Relaxed surfaces of SrHf3N4 (R-3m)

Miller indices refer to the conventional cell with roughly a = 3.3 Å, c = 33.5 Å. A slab's termination, or an adsorbate's site, needn't be the most stable one. Unless it was free, the lattice is the bulk crystal's, which may come from another functional.

A (0001) slab (6 Hf, 8 N and 2 Sr atoms), relaxed in r2SCAN:
16
Lattice="3.2595 0 0 0 5.6457 0 0 0 26.5474" pbc="T T F"
Sr 0 5.532 7.814
N 1.63 0.879 9.5
N 0 3.82 9.626
Hf 0 1.919 10.533
Hf 1.63 4.681 10.662
N 0 0.03 12.003
N 1.63 2.794 11.965
Hf 1.63 0.941 13.274
Hf 0 3.764 13.274
N 0 1.852 14.545
N 1.63 4.733 14.582
Hf 1.63 2.847 15.886
Hf 0 5.608 16.014
N 0 3.708 16.922
N 1.63 1.003 17.047
Sr 0 1.995 18.734

A (0001) slab (3 Hf, 4 N and 1 Sr atoms), relaxed in r2SCAN with the first 3 atoms held:
8
Lattice="3.2595 0 0 -1.6298 2.8228 0 0 0 24.7339" pbc="T T F"
Hf 0 1.882 10.639
N 0 0 11.981
Hf 1.63 0.941 13.274
Sr 0 0 7.796
N 1.63 0.941 9.473
N 0 1.882 14.441
Hf 0 0 16.11
N 1.63 0.941 16.833

A (01-18) slab (15 Hf, 20 N and 5 Sr atoms), relaxed in r2SCAN:
40
Lattice="3.2595 0 0 0 13.451 0 0 0 25.2277" pbc="T T F"
Sr 1.63 5.656 7.563
N 0 3.434 7.739
N 0 0.359 7.963
Hf 1.63 2.079 7.963
N 0 10.711 8.032
N 0 7.672 8.109
Hf 1.63 9.125 8.217
Hf 1.63 12.258 8.159
N 1.63 1.966 10.037
Sr 0 4.034 10.225
Hf 0 0.474 10.278
Hf 0 7.409 10.315
N 1.63 9.093 10.332
N 1.63 12.338 10.277
N 1.63 6.011 10.38
Hf 0 10.732 10.366
N 0 0.387 12.453
Hf 1.63 12.348 12.539
Sr 1.63 2.393 12.614
N 0 7.521 12.556
Hf 1.63 9.118 12.614
Hf 1.63 5.889 12.688
N 0 10.716 12.672
N 0 4.399 12.775
N 1.63 12.225 14.847
Hf 0 4.312 14.95
Hf 0 7.505 14.862
N 1.63 9.144 14.896
Hf 0 10.827 14.912
Sr 0 0.751 15.003
N 1.63 5.899 14.951
N 1.63 2.819 15.191
Hf 1.63 9.112 17.011
Hf 1.63 5.979 17.069
N 0 10.564 17.119
N 0 7.526 17.196
Hf 1.63 2.707 17.265
N 0 4.427 17.265
N 0 1.352 17.488
Sr 1.63 12.581 17.665

A (0 1 -1 11) slab (30 Hf, 40 N and 10 Sr atoms), relaxed in r2SCAN:
80
Lattice="6.5191 0 0 1.6298 15.2117 0 0 0 25.7431" pbc="T T F"
Sr 6.518 0.781 7.001
N 1.583 2.228 8.277
N 4.936 2.228 8.277
Hf 3.259 3.493 8.538
Hf 6.519 3.627 8.622
N 1.646 5.141 8.659
N 4.873 5.141 8.66
Hf 3.26 6.608 9.025
Hf 6.519 6.639 9.04
N 1.631 8.164 9.067
N 4.889 8.16 9.072
Hf 3.258 9.802 9.303
Hf 6.521 9.811 9.307
N 1.631 11.176 9.281
N 4.889 11.177 9.252
Sr 3.264 13.285 9.282
Sr 6.514 13.289 9.286
N 6.519 0.078 10.123
N 3.26 0.07 10.197
Hf 1.636 1.427 10.265
Hf 4.883 1.428 10.265
N 3.26 3.152 10.625
N 6.519 3.158 10.669
Hf 1.628 4.787 10.96
Hf 4.891 4.788 10.96
N 3.261 6.35 11.149
N 6.518 6.359 11.161
N 3.262 9.413 11.35
Hf 1.628 7.901 11.37
Hf 4.891 7.904 11.37
N 6.517 9.417 11.355
Sr 1.63 11.418 11.79
Sr 4.889 11.424 11.78
N 3.255 13.337 12.174
N 6.523 13.337 12.175
Hf 1.63 14.782 12.339
Hf 4.889 14.777 12.342
N 1.624 1.243 12.527
N 4.895 1.244 12.527
Hf 3.259 2.8 12.865
Hf 6.52 2.808 12.878
N 1.635 4.365 13.216
N 4.884 4.364 13.216
Hf 3.259 6.038 13.404
Hf 6.52 6.043 13.401
N 1.634 7.483 13.569
N 4.885 7.483 13.568
Sr 3.259 9.402 13.953
Sr 6.519 9.396 13.963
N 1.628 11.406 14.394
N 4.891 11.403 14.388
Hf 3.261 12.918 14.373
Hf 6.517 12.916 14.373
N 1.629 14.469 14.594
N 4.89 14.461 14.583
Hf 1.631 0.821 14.783
Hf 4.887 0.821 14.783
N 3.259 2.45 15.074
N 6.519 2.456 15.118
Hf 1.624 4.181 15.478
Hf 4.895 4.18 15.478
N 6.519 5.538 15.546
N 3.26 5.53 15.62
Hf 1.631 11.018 16.44
Hf 4.887 11.009 16.436
Sr 1.626 7.535 16.461
Sr 4.894 7.531 16.457
N 3.258 9.644 16.462
N 6.519 9.642 16.491
N 3.258 12.656 16.676
N 6.519 12.66 16.671
Hf 1.629 14.211 16.718
Hf 4.889 14.181 16.703
N 1.613 0.467 17.084
N 4.905 0.467 17.083
Hf 3.259 1.981 17.122
Hf 6.519 2.116 17.205
N 1.677 3.38 17.466
N 4.842 3.38 17.466
Sr 3.26 4.827 18.742

A (01-15) slab (24 Hf, 32 N and 8 Sr atoms), relaxed in r2SCAN:
64
Lattice="3.2595 0 0 0 24.1991 0 0 0 25.8028" pbc="T T F"
Sr 0 23.84 7.139
N 0 9.601 7.803
N 1.63 22.068 7.967
Hf 1.63 8.524 8.211
Hf 0 20.76 8.547
N 0 6.747 8.705
N 1.63 19.179 8.839
Hf 1.63 5.386 9.158
Hf 0 17.71 9.3
N 1.63 16.171 9.415
N 0 3.869 9.459
Sr 0 11.195 9.657
Hf 1.63 2.287 9.808
Hf 0 14.642 9.822
N 1.63 13.229 9.951
N 0 0.924 10.15
N 1.63 8.91 10.308
Sr 1.63 23.179 10.319
N 0 21.13 10.593
Hf 0 7.576 10.845
Hf 1.63 19.703 11.102
N 1.63 5.939 11.171
N 0 18.151 11.39
Hf 0 4.349 11.687
Hf 1.63 16.59 11.716
N 1.63 2.772 11.883
N 0 14.957 11.857
Hf 1.63 13.301 12.197
Hf 0 1.243 12.375
N 0 11.896 12.467
Sr 1.63 9.931 12.695
N 1.63 24.025 12.826
N 0 7.883 12.977
Sr 0 21.978 13.107
N 1.63 20.012 13.335
Hf 1.63 6.466 13.428
Hf 0 18.607 13.606
N 0 4.937 13.919
N 1.63 16.952 13.946
Hf 1.63 3.36 14.116
Hf 0 15.318 14.087
N 1.63 13.757 14.413
N 0 1.77 14.631
Hf 0 12.205 14.701
Hf 1.63 0.133 14.958
N 1.63 10.778 15.21
Sr 0 8.729 15.484
N 0 22.998 15.494
N 1.63 6.785 15.653
N 0 18.679 15.852
Hf 0 5.422 15.995
Hf 1.63 17.267 15.981
Sr 1.63 20.713 16.146
N 1.63 3.84 16.344
N 0 15.737 16.388
Hf 1.63 14.198 16.503
Hf 0 2.323 16.645
N 0 12.729 16.964
N 1.63 0.962 17.097
Hf 1.63 11.148 17.256
Hf 0 23.384 17.591
N 0 9.84 17.836
N 1.63 22.307 18
Sr 1.63 8.069 18.664
